Relaxed structures from a DFT study of an O vacancy near the interface of Hf0.5Zr0.5O2/SiO2 on Si(001)

They can include metastable forms and reference structures, such as a clean host or a free molecule. Learned potentials proposed many of the starting structures, and made any amorphous part.

A periodic cell (H8Hf34O259Si244Zr32), relaxed in HSE06:
577
Lattice="10.8885 10.8885 0 -10.8885 10.8885 0 1.0861 -0.355 38.0228" pbc="T T T"
O -2.566 8.11 0.218
O -8.035 13.612 0.162
O 2.855 13.613 0.163
O -2.566 18.999 0.22
Si -1.424 9.264 0.272
Si -6.858 14.735 0.296
Si 4.032 14.736 0.297
Si -1.423 20.152 0.272
Si 1.595 1.724 0.425
Si 2.008 7.052 0.384
Si -6.781 9.39 0.44
Si 4.107 9.389 0.441
Si 1.597 12.613 0.425
Si 2.01 17.941 0.383
Si -3.682 6.969 0.505
Si -3.682 17.858 0.507
Si -1.711 3.572 0.628
Si -3.383 12.682 0.588
Si 7.506 12.683 0.588
Si -1.711 14.459 0.628
Si 0.244 8.146 1.556
Si -8.06 10.942 1.633
Si 2.828 10.942 1.634
Si 0.246 19.034 1.555
Si 3.025 5.457 1.726
Si -2.407 10.901 1.724
Si 8.482 10.902 1.724
Si -5.218 13.666 1.671
Si 5.672 13.668 1.672
Si 3.027 16.347 1.726
Si -2.577 5.384 1.812
Si -5.252 8.19 1.754
Si 5.636 8.189 1.756
Si -2.577 16.272 1.813
Si 0.102 2.759 1.861
Si 0.102 13.647 1.861
Si -1.103 6.793 3.006
Si -9.361 9.533 3.008
Si 1.526 9.534 3.007
Si -6.62 12.266 2.99
Si 4.27 12.268 2.99
Si -1.101 17.682 3.005
Si 1.557 4.156 3.076
Si -6.547 6.8 3.134
Si 4.339 6.799 3.134
Si -3.857 9.568 3.056
Si 7.033 9.57 3.056
Si 1.558 15.045 3.074
Si -1.106 1.292 3.2
Si -3.965 4.109 3.169
Si -1.106 12.179 3.198
Si -3.967 14.995 3.167
Si -2.541 2.709 4.444
Si 0.21 5.487 4.448
Si -7.977 8.191 4.393
Si -2.488 8.162 4.38
Si 2.908 8.19 4.392
Si -5.261 10.913 4.392
Si 5.628 10.915 4.392
Si -7.964 13.627 4.387
Si -2.542 13.595 4.442
Si 2.926 13.629 4.386
Si 0.212 16.376 4.447
Si -2.484 19.053 4.378
Si -5.245 5.47 4.546
Si 5.64 5.466 4.544
Si -10.633 10.837 4.503
Si 0.253 10.836 4.503
Si -1.159 4.092 5.783
Si 4.248 4.081 5.809
Si -3.835 6.838 5.82
Si 1.563 6.846 5.786
Si 7.054 6.836 5.809
Si -6.607 9.544 5.771
Si -1.158 9.497 5.799
Si 4.281 9.544 5.766
Si -9.286 12.261 5.797
Si -3.91 12.25 5.785
Si 1.602 12.261 5.793
Si 6.978 12.254 5.785
Si -1.159 14.979 5.777
Si 4.249 14.973 5.807
Si 1.566 17.734 5.785
Si -1.155 20.386 5.801
Si 0.21 2.73 7.142
Si 2.904 5.473 7.139
Si 5.657 8.192 7.14
Si -2.531 10.884 7.118
Si 8.36 10.888 7.117
Si -5.255 13.616 7.143
Si 0.209 13.618 7.138
Si 5.634 13.622 7.143
Si 2.908 16.363 7.14
Si -2.497 5.449 7.179
Si -5.234 8.196 7.154
Si 0.199 8.161 7.169
Si -7.94 10.908 7.17
Si 2.947 10.908 7.166
Si -2.499 16.337 7.168
Si 0.204 19.048 7.169
Si -1.179 1.363 8.482
Si -3.896 4.083 8.508
Si 1.558 4.12 8.499
Si -6.606 6.813 8.503
Si -1.146 6.813 8.55
Si 4.288 6.811 8.491
Si -9.324 9.531 8.506
Si 1.562 9.532 8.501
Si -3.867 9.555 8.516
Si 7.022 9.55 8.502
Si -1.178 12.247 8.476
Si -6.577 12.271 8.533
Si 4.309 12.275 8.525
Si -3.893 14.969 8.498
Si 1.559 15.006 8.493
Si -1.147 17.696 8.538
Si 2.953 2.79 9.847
Si 0.162 10.872 9.836
Si 11.048 10.869 9.835
Si 2.948 13.677 9.845
Si 5.64 5.443 9.857
Si -5.249 5.451 9.87
Si 0.216 5.452 9.899
Si -7.953 8.182 9.874
Si -2.53 8.181 9.891
Si 2.942 8.182 9.856
Si 8.362 8.18 9.875
Si -5.198 10.924 9.889
Si 5.691 10.921 9.867
Si -2.547 13.59 9.854
Si 8.34 13.594 9.865
Si 0.211 16.335 9.887
Si 1.554 1.385 11.071
Si 1.558 12.269 11.08
Si -1.213 4.098 11.192
Si -3.916 6.824 11.232
Si 1.599 6.825 11.241
Si 6.982 6.813 11.205
Si -6.542 9.536 11.203
Si 4.341 9.545 11.18
Si -1.195 14.961 11.179
Si 1.562 17.716 11.243
Si 4.318 4.11 11.284
Si -1.19 9.544 11.274
Si 9.693 9.539 11.27
Si 7.019 12.241 11.302
Si -3.867 12.266 11.312
Si 4.307 15.001 11.28
Si 0.165 2.671 12.419
Si -7.93 10.977 12.398
Si 2.963 10.973 12.405
Si 0.173 13.544 12.44
Si -2.546 16.336 12.536
Si -2.562 5.47 12.578
Si 2.993 5.525 12.638
Si 0.217 8.179 12.584
Si 5.664 8.187 12.596
Si 2.956 16.414 12.619
Si 0.18 19.063 12.609
Si -5.224 8.188 12.65
Si 8.316 10.831 12.717
Si -2.568 10.854 12.711
Si -5.207 13.65 12.697
Si 5.67 13.625 12.664
Si 1.525 4.054 13.699
Si -9.248 9.625 13.74
Si 1.521 14.944 13.718
Si 1.673 9.599 13.753
Si -1.169 6.826 13.929
Si -6.618 12.205 13.925
Si -1.102 12.209 13.932
Si 4.275 12.205 13.929
Si 9.763 12.238 13.905
Si -1.232 17.689 13.941
Si 6.997 15.025 14.033
Si -6.662 6.94 14.073
Si 4.321 6.929 14.074
Si 6.977 9.422 14.149
Si -3.846 15.067 14.051
Si -3.902 9.487 14.168
Si 2.614 2.526 15.049
Si 0.533 0.229 15.133
Si 0.039 5.19 15.058
Si 2.619 13.415 15.072
Si 0.024 16.082 15.07
Si -2.174 2.982 15.189
Si -7.662 8.798 15.237
Si 3.292 8.772 15.224
Si -5.819 10.408 15.245
Si 5.101 10.401 15.225
Si 0.568 11.074 15.169
Si -2.153 13.859 15.196
Si -5.049 5.782 15.327
Si 6.112 5.998 15.318
Si 7.996 7.625 15.444
Si -2.653 7.853 15.474
O 1.551 1.416 15.602
O 1.56 12.292 15.602
O -1.052 4.094 15.659
O -1.034 14.964 15.69
O -3.833 6.774 15.775
H 0.825 5.816 16.142
H 0.806 16.728 16.147
O 3.073 3.347 16.373
O 3.057 14.212 16.417
O -2.702 13.08 16.525
O 8.181 13.098 16.526
O 0.232 21.194 16.523
O 0.335 10.259 16.574
H -5.537 10.846 16.642
H 5.398 10.827 16.622
O 2.51 8.663 16.694
O 5.121 16.302 16.741
O 2.402 19.582 16.688
O 5.443 5.685 16.792
O -1.973 8.103 16.957
O -2.262 18.743 16.98
Si 1.306 9.373 17.545
Si 1.18 20.304 17.507
Si 2.638 3.446 17.926
O -4.368 14.493 17.875
O 6.514 14.477 17.92
O -0.836 5.939 18.003
Si -3.012 13.622 18.017
Si 7.889 13.632 18.025
Si 2.603 14.271 17.967
O -0.843 16.795 18.024
O 1.117 4.047 18.073
Si 5.418 4.757 18.108
O 1.089 14.884 18.095
Si 5.329 15.549 18.145
O 0.164 19.206 18.126
Si -1.089 7.526 18.201
O 0.349 8.263 18.224
Si -1.217 18.361 18.183
O -1.623 3.493 18.491
O 3.896 4.32 18.507
O -1.64 14.355 18.514
Si -0.352 4.522 18.644
O 2.667 12.792 18.585
O -8.192 12.867 18.589
O 3.847 15.085 18.642
O -9.025 10.331 18.66
O 1.983 10.266 18.711
Si -0.368 15.381 18.665
O -3.451 12.434 18.994
O 7.477 12.432 19.001
O -4.958 5.592 19.325
O 5.998 5.594 19.359
Si -8.841 11.71 19.504
Si 2.072 11.653 19.546
O -1.859 7.769 19.636
O -1.917 18.62 19.652
O 0.562 1.352 19.911
O 0.569 12.149 19.925
O -4.235 10.115 20
O 6.672 10.111 20.007
O -0.147 4.753 20.221
O -0.154 15.623 20.239
Si -3.367 11.473 20.279
Si 7.543 11.467 20.283
O -1.773 11.178 20.463
O 9.139 11.174 20.46
Si -4.507 5.226 20.838
O -7.97 11.503 20.845
O 2.941 11.498 20.893
Si -4.496 16.104 20.877
Si -0.493 1.067 21.075
O -3.056 4.585 21.106
Si -0.503 11.931 21.087
Si -1.674 8.02 21.233
O -3.054 15.458 21.161
Si -1.687 18.894 21.241
Hf -4.882 8.828 21.326
Hf 6.013 8.827 21.334
O -4.517 6.699 21.533
O -5.601 15.069 21.487
O 5.294 15.08 21.486
O 6.368 6.691 21.569
O -0.493 8.968 21.598
O -0.505 19.851 21.587
O 3.273 5.788 21.719
O -3.82 12.132 21.671
O 7.09 12.121 21.679
O 3.267 16.673 21.72
Zr -1.154 4.502 21.835
O -0.858 2.438 21.927
O -6.727 8.261 21.93
O 4.167 8.261 21.946
O -0.847 13.316 21.926
Zr -1.148 15.378 21.86
O -3.016 8.602 22.044
O -1.55 6.619 22.096
O 7.869 8.595 22.064
O -1.548 17.502 22.113
O 2.857 3.178 22.191
Si 3.897 4.392 22.244
O 1.573 7.716 22.196
O 2.868 14.063 22.214
Si 3.903 15.283 22.247
O 1.571 18.608 22.184
O 0.16 0.306 22.351
Si 3.037 7.212 22.427
O 0.133 11.182 22.379
Si 3.035 18.101 22.42
O -5.451 10.277 22.617
O 5.444 10.277 22.623
Hf -7.76 11.959 22.76
Hf 3.145 11.956 22.805
Zr 0.7 20.138 23.139
O 0.404 4.816 23.186
Zr 0.704 9.248 23.156
O 0.408 15.705 23.199
O -8.293 10.002 23.295
O 2.597 9.993 23.314
Zr -3.295 6.666 23.369
Zr -3.294 17.548 23.389
Hf -4.304 11.768 23.564
Hf 6.594 11.766 23.572
O -6.016 12.819 23.596
O 4.896 12.833 23.61
O 1.599 1.846 23.752
O 1.593 12.732 23.758
O 3.848 4.609 23.899
O -4.412 5.046 23.874
O 3.852 15.51 23.902
O -4.415 15.925 23.88
Hf -0.445 1.573 23.973
O -2.025 4.901 23.973
Hf -0.448 12.457 23.987
O -2.474 12.889 24.044
O 8.418 12.891 24.046
O -2.024 15.789 23.994
O 3.355 7.222 24.097
O -5.002 7.636 24.103
O 5.887 7.63 24.124
O 3.353 18.121 24.09
Hf 1.849 3.85 24.222
Zr -6.445 9.229 24.171
Zr 4.452 9.22 24.175
Hf 1.856 14.737 24.229
O 0.591 7.851 24.715
O 0.596 18.743 24.706
Zr -0.456 6.048 24.784
O -2.157 7.47 24.836
O -0.248 10.656 24.798
O 10.636 10.659 24.782
Zr -0.452 16.938 24.792
O -2.152 18.362 24.848
O -4.645 10.186 24.939
O 6.246 10.185 24.945
Hf 5.043 5.94 25.048
Hf 5.048 16.839 25.043
O -7.176 11.22 25.135
O 3.716 11.234 25.125
Zr -3.377 14.527 25.079
Zr 7.517 14.531 25.072
O 0.118 3.083 25.303
O 0.122 13.973 25.311
O 1.39 5.499 25.502
O 1.394 16.39 25.507
O -4.321 12.601 25.558
O 6.58 12.599 25.57
Zr -6.357 13.097 25.757
Zr 4.546 13.104 25.772
O 2.705 3.03 25.948
O 2.713 13.916 25.951
O -5.304 14.926 25.99
O 5.593 14.933 25.982
Hf 2.155 7.336 26.07
O -7.18 8.786 26.082
O 3.705 8.789 26.081
Hf 2.157 18.228 26.067
O -4.179 6.29 26.381
O 6.712 6.282 26.383
O 3.763 6.061 26.573
O -2.26 9.771 26.586
O 8.633 9.771 26.59
O 3.767 16.951 26.57
O -1.094 6.017 26.661
O -1.089 16.905 26.67
Hf -2.578 7.597 26.843
Hf -0.349 10.457 26.844
Hf 10.543 10.463 26.835
Zr -4.056 10.653 26.811
Zr 6.839 10.653 26.816
O 1.47 0.795 26.924
Hf 8.31 7.595 26.852
O 1.276 9.137 26.936
O 1.47 11.683 26.928
O 1.273 20.025 26.933
O -2.896 3.767 26.972
Zr -7.858 10.485 26.974
Zr 3.03 10.488 26.972
O -2.9 14.65 26.977
O -0.942 1.487 27.121
O -0.943 12.372 27.123
Hf 0.934 2.734 27.212
Hf 0.934 13.621 27.216
O -6.178 11.807 27.399
O 4.716 11.797 27.4
O -4.359 8.821 27.627
O 6.533 8.819 27.63
Zr -4.385 4.94 27.951
Zr -4.386 15.828 27.958
O 1.9 6.89 28.111
O -0.921 7.934 28.106
O 1.905 17.783 28.11
O -0.925 18.818 28.116
O -3.614 12.047 28.23
O 7.278 12.047 28.236
O -0.494 3.937 28.264
O -0.496 14.822 28.269
O 2.25 3.777 28.392
O 2.25 14.668 28.392
Hf -2.009 13.408 28.46
Hf 8.88 13.412 28.458
O -5.974 14.575 28.53
O 4.918 14.565 28.513
Zr 3.359 5.487 28.565
O -2.858 6.187 28.606
Zr 3.358 16.378 28.56
O -2.86 17.072 28.613
Hf -0.926 5.879 28.821
Hf -0.927 16.763 28.828
O -5.679 6.417 28.915
O 5.208 6.421 28.916
O -0.268 10.343 28.935
O 10.622 10.345 28.927
O -8.116 9.716 28.957
O 2.777 9.717 28.953
Zr 0.826 8.527 29.055
Zr 0.822 19.415 29.054
Zr -5.281 12.79 29.264
Zr 5.61 12.789 29.267
O 0.917 1.879 29.438
O 0.918 12.767 29.441
Hf -5.107 8.346 29.462
Hf 5.781 8.348 29.464
O -3.589 14.362 29.483
O 7.3 14.366 29.48
O -5.48 10.476 29.698
O 5.41 10.477 29.704
O -7.147 12.402 29.964
O 3.742 12.403 29.964
O 0.183 6.947 30.195
O 0.188 17.83 30.197
Hf 2.359 2.972 30.281
O -1.633 12.766 30.344
O 9.255 12.769 30.341
Hf 2.36 13.861 30.281
O 2.899 5.105 30.448
O 2.907 15.991 30.447
O -3.504 8.225 30.461
O 7.383 8.224 30.463
Hf -7.27 10.373 30.592
Hf 3.617 10.374 30.593
Zr 0 11.385 30.661
Zr 10.886 11.384 30.656
O -1.333 4.666 30.828
O -1.335 15.554 30.831
O -6.456 8.492 30.978
O 4.429 8.492 30.979
O 0.901 9.369 30.969
O 0.891 20.257 30.968
O -5.038 13.4 31.332
O 5.85 13.405 31.331
Zr -2.966 14.144 31.488
Zr 7.924 14.146 31.486
O 1.972 0.861 31.679
O 1.064 3.694 31.735
O 1.975 11.75 31.681
O 1.064 14.585 31.733
Si -0.299 4.507 32.047
Si -3.163 8.428 32.023
Si 7.724 8.427 32.025
Si -0.3 15.396 32.049
O 3.511 3.387 32.143
O 3.51 14.275 32.146
O -3.799 4.953 32.176
Hf 0.284 7.872 32.226
O -3.801 15.84 32.177
Hf 0.281 18.76 32.226
O 2.412 7.222 32.342
O -1.703 7.87 32.279
O 2.411 18.111 32.34
O -1.705 18.756 32.28
O -3.407 9.974 32.399
O 7.481 9.973 32.401
O -0.997 11.017 32.375
O 9.889 11.018 32.372
Zr 2.523 5.192 32.554
Si -6.055 13.496 32.602
Si 4.835 13.498 32.603
Zr 2.522 16.081 32.552
O 0.353 5.823 32.7
O -3.07 12.613 32.722
O 7.817 12.614 32.718
O 0.352 16.711 32.703
O -7.663 9.852 32.772
O 3.228 9.852 32.775
O -4.361 7.616 32.854
O 6.526 7.615 32.856
O 4.755 5.974 33.048
Hf -6.815 7.968 33.038
Hf 4.074 7.968 33.039
Si -2.469 11.154 33.019
Si 8.419 11.155 33.017
O -6.622 12.017 32.98
O 4.27 12.018 32.981
O 4.756 16.864 33.047
Si -8.131 11.373 33.072
Si 2.761 11.374 33.074
O -1.096 3.606 33.169
Si -4.488 5.967 33.192
Si 6.399 5.966 33.194
O -1.095 14.492 33.171
O -5.458 14.211 33.94
O 5.432 14.213 33.94
O 0.306 8.722 34.02
O 0.305 19.61 34.02
O 1.935 0.79 34.391
O 1.937 11.68 34.393
O 2.452 5.241 34.508
O 2.454 16.13 34.506
O -3.682 5.857 34.604
O -2.625 10.971 34.639
O 8.264 10.974 34.638
O -3.682 16.744 34.605
Si -0.886 3.447 34.826
Si -0.885 14.334 34.827
O 3.431 7.651 34.901
O 3.432 18.54 34.9
O 0.636 2.888 35.177
O 0.637 13.777 35.178
O -1.612 7.468 35.343
O -2.076 13.4 35.348
O 8.811 13.402 35.346
O -1.612 18.355 35.344
O 3.493 2.537 35.427
O -1.243 4.915 35.386
O 3.494 13.428 35.428
O -1.244 15.802 35.387
Si 1.966 1.95 35.534
Si 2.463 6.493 35.531
Si -0.123 8.151 35.455
Si 1.968 12.84 35.535
Si -5.772 13.689 35.467
Si 5.117 13.691 35.468
Si 2.464 17.382 35.53
Si -0.123 19.038 35.455
Si -2.388 6.067 35.573
O -4.675 12.476 35.608
O 6.213 12.477 35.608
Si -2.388 16.955 35.574
Si -3.066 12.146 35.654
Si 7.823 12.148 35.654
O 0.956 7.008 35.824
O 0.957 17.896 35.823
O -0.079 9.228 36.7
O -5.451 14.689 36.716
O 5.439 14.69 36.717
O -0.079 20.115 36.7
O 1.882 1.255 36.995
O 2.888 5.922 36.992
O 1.884 12.144 36.995
O 2.889 16.811 36.991
O -3.012 6.005 37.07
O -3.012 16.894 37.071
O -2.732 11.695 37.158
O 8.157 11.697 37.157
H -0.149 3.638 37.318
H -5.05 9.609 37.252
H 5.838 9.607 37.253
H -0.151 14.526 37.319
O -6.782 7.908 37.99
O 4.106 7.907 37.992
